Relaxed structures: K2NaBi

Films of K2NaBi with (10-10) faces were cut to different thicknesses. Each has the bulk's composition, and bare surfaces. Indices refer to the conventional cell of the ordered crystal (P63/mmc). The in-plane lattice was held at the bulk's, and all atoms relaxed.

K2NaBi (P63/mmc), relaxed in r2SCAN:
{"group": "P6_3/mmc", "cell": {"a": 5.717, "c": 11.181}, "sites": [["Bi", "2c", "1/3", "2/3", 0.25], ["K", "4f", "1/3", "2/3", 0.5858], ["Na", "2b", 0, 0, 0.25]]}

The (10-10) surface of K2NaBi (P63/mmc), 4.9 Å film, relaxed in r2SCAN:
8
Lattice="5.7171 0 0 0 11.1833 0 0 0 16.2819" pbc="T T F"
K 0 5.62 6.158
K 0 11.155 6.158
Bi 0 2.796 8.102
Na 2.859 2.796 8.072
Bi 0 8.387 8.18
Na 2.859 8.387 8.21
K 0 0.029 10.123
K 0 5.563 10.123

The (10-10) surface of K2NaBi (P63/mmc), 4.9 Å film, relaxed in PBEsol:
8
Lattice="5.6843 0 0 0 11.0924 0 0 0 16.2819" pbc="T T F"
K 0 5.552 6.176
K 0 11.086 6.176
Na 2.842 2.773 7.963
Bi 0 2.773 8.148
Bi 0 8.319 8.133
Na 2.842 8.319 8.319
K 0 0.006 10.106
K 0 5.54 10.106

The (10-10) surface of K2NaBi (P63/mmc), 9.8 Å film, relaxed in r2SCAN:
16
Lattice="5.7171 0 0 0 11.1833 0 0 0 21.2047" pbc="T T F"
K 0 6.055 6.161
K 0 10.72 6.161
Bi 0 2.796 6.844
Na 2.859 2.796 7.502
Na 2.859 8.387 8.083
Bi 0 8.387 9.124
K 0 0.953 9.86
K 0 4.639 9.86
K 2.859 6.544 11.345
K 2.859 10.231 11.345
Bi 2.859 2.796 12.081
Na 0 2.796 13.122
Na 0 8.387 13.703
Bi 2.859 8.387 14.361
K 2.859 0.463 15.044
K 2.859 5.128 15.044

The (10-10) surface of K2NaBi (P63/mmc), 9.8 Å film, relaxed in PBEsol:
16
Lattice="5.6843 0 0 0 11.0924 0 0 0 21.2047" pbc="T T F"
K 0 6.007 6.267
K 0 10.631 6.267
Bi 0 2.773 6.946
Na 2.842 2.773 7.837
Na 2.842 8.319 8.078
Bi 0 8.319 9.214
K 0 0.936 9.924
K 0 4.61 9.924
K 2.842 6.482 11.281
K 2.842 10.157 11.281
Bi 2.842 2.773 11.991
Na 0 2.773 13.126
Na 0 8.319 13.367
Bi 2.842 8.319 14.259
K 2.842 0.461 14.938
K 2.842 5.085 14.938

The (10-10) surface of K2NaBi (P63/mmc), 14.8 Å film, relaxed in r2SCAN:
24
Lattice="5.7171 0 0 0 11.1833 0 0 0 26.1275" pbc="T T F"
K 0 6.047 6.203
K 0 10.728 6.203
Bi 0 2.796 6.803
Na 2.859 2.796 7.851
Na 2.859 8.387 8.214
Bi 0 8.387 9.362
K 0 1.019 9.884
K 0 4.572 9.884
K 2.859 6.466 11.317
K 2.859 10.309 11.317
Bi 2.859 2.796 11.687
Na 0 8.387 12.883
Na 0 2.796 13.245
Bi 2.859 8.387 14.44
K 2.859 0.874 14.811
K 2.859 4.717 14.811
K 0 6.611 16.244
K 0 10.164 16.244
Bi 0 2.796 16.766
Na 2.859 2.796 17.914
Na 2.859 8.387 18.277
Bi 0 8.387 19.325
K 0 0.456 19.925
K 0 5.136 19.925

The (10-10) surface of K2NaBi (P63/mmc), 14.8 Å film, relaxed in PBEsol:
24
Lattice="5.6843 0 0 0 11.0924 0 0 0 26.1275" pbc="T T F"
K 0 6.01 6.279
K 0 10.628 6.279
Bi 0 2.773 6.848
Na 2.842 2.773 7.947
Na 2.842 8.319 8.221
Bi 0 8.319 9.406
K 0 0.998 9.9
K 0 4.549 9.9
K 2.842 6.421 11.342
K 2.842 10.218 11.342
Bi 2.842 2.773 11.67
Na 0 8.319 12.898
Na 0 2.773 13.23
Bi 2.842 8.319 14.458
K 2.842 0.875 14.785
K 2.842 4.671 14.785
K 0 6.544 16.227
K 0 10.095 16.227
Bi 0 2.773 16.721
Na 2.842 2.773 17.906
Na 2.842 8.319 18.181
Bi 0 8.319 19.279
K 0 0.464 19.848
K 0 5.082 19.848
